Relaxed crystal structures

Sc2ReO5 (I4/m), no spin, relaxed in r2SCAN:
{"group": "I4/m", "cell": {"a": 8.244, "c": 5.389}, "sites": [["Sc", "8h", 0.4027, 0.1714, 0], ["Re", "4e", 0, 0, 0.2032], ["O", "16i", 0.2062, 0.0971, 0.2598], ["O", "4d", 0, 0.5, 0.25]]}

Lu2ReO5 (I4/m), relaxed in r2SCAN:
{"group": "I4/m", "cell": {"a": 8.464, "c": 5.595}, "sites": [["Lu", "8h", 0.3982, 0.1764, 0], ["Re", "4e", 0, 0, 0.1969], ["O", "16i", 0.1982, 0.0996, 0.2602], ["O", "4d", 0, 0.5, 0.25]]}

Gd2ReO5 (I4/m), relaxed in r2SCAN:
{"group": "I4/m", "cell": {"a": 8.666, "c": 5.78}, "sites": [["Gd", "8h", 0.3965, 0.1791, 0], ["Re", "4e", 0, 0, 0.192], ["O", "16i", 0.193, 0.0978, 0.2595], ["O", "4d", 0, 0.5, 0.25]]}

PtRh2O5 (C2/c), relaxed in r2SCAN:
{"group": "C2/c", "cell": {"a": 9.916, "b": 5.208, "c": 7.284, "beta": 111.54}, "sites": [["Pt", "4a", 0, 0, 0], ["Rh", "8f", 0.1261, 0.5069, 0.2151], ["O", "8f", 0.0845, 0.6607, 0.4493], ["O", "8f", 0.1924, 0.8291, 0.1329], ["O", "4e", 0, 0.1887, 0.25]]}

La2HfO5 (C2/c), no spin, relaxed in r2SCAN:
{"group": "C2/c", "cell": {"a": 11.719, "b": 5.624, "c": 7.889, "beta": 110.49}, "sites": [["Hf", "4a", 0, 0, 0], ["La", "8f", 0.1712, 0.5261, 0.3325], ["O", "8f", 0.1473, 0.2408, 0.1031], ["O", "8f", 0.1366, 0.7524, 0.0346], ["O", "4e", 0, 0.8681, 0.25]]}

Lu2OsO5 (C2/m), relaxed in r2SCAN:
{"group": "I2/m", "cell": {"a": 8.88, "b": 5.587, "c": 8.196, "beta": 83.84}, "sites": [["Lu", "4i", 0.3689, 0, 0.1762], ["Lu", "4i", 0.8262, 0, 0.4332], ["Os", "4g", 0, 0.2189, 0], ["O", "8j", 0.1957, 0.251, 0.1046], ["O", "4i", 0.9053, 0, 0.1719], ["O", "4i", 0.9235, 0.5, 0.1473], ["O", "4h", 0, 0.2485, 0.5]]}

Lu2IrO5 (C2/m), relaxed in r2SCAN:
{"group": "I2/m", "cell": {"a": 8.906, "b": 5.622, "c": 8.173, "beta": 83.23}, "sites": [["Lu", "4i", 0.3654, 0, 0.1746], ["Lu", "4i", 0.8275, 0, 0.4343], ["Ir", "4g", 0, 0.2242, 0], ["O", "8j", 0.196, 0.2516, 0.1052], ["O", "4i", 0.9046, 0, 0.1702], ["O", "4i", 0.9232, 0.5, 0.1473], ["O", "4h", 0, 0.2479, 0.5]]}

Lu2WO5 (C2/m), relaxed in r2SCAN:
{"group": "I2/m", "cell": {"a": 8.795, "b": 5.633, "c": 8.229, "beta": 85.76}, "sites": [["Lu", "4i", 0.3755, 0, 0.1761], ["Lu", "4i", 0.8251, 0, 0.4295], ["W", "4g", 0, 0.2112, 0], ["O", "8j", 0.1955, 0.2523, 0.1031], ["O", "4i", 0.9059, 0, 0.1767], ["O", "4i", 0.9223, 0.5, 0.1532], ["O", "4h", 0, 0.2507, 0.5]]}
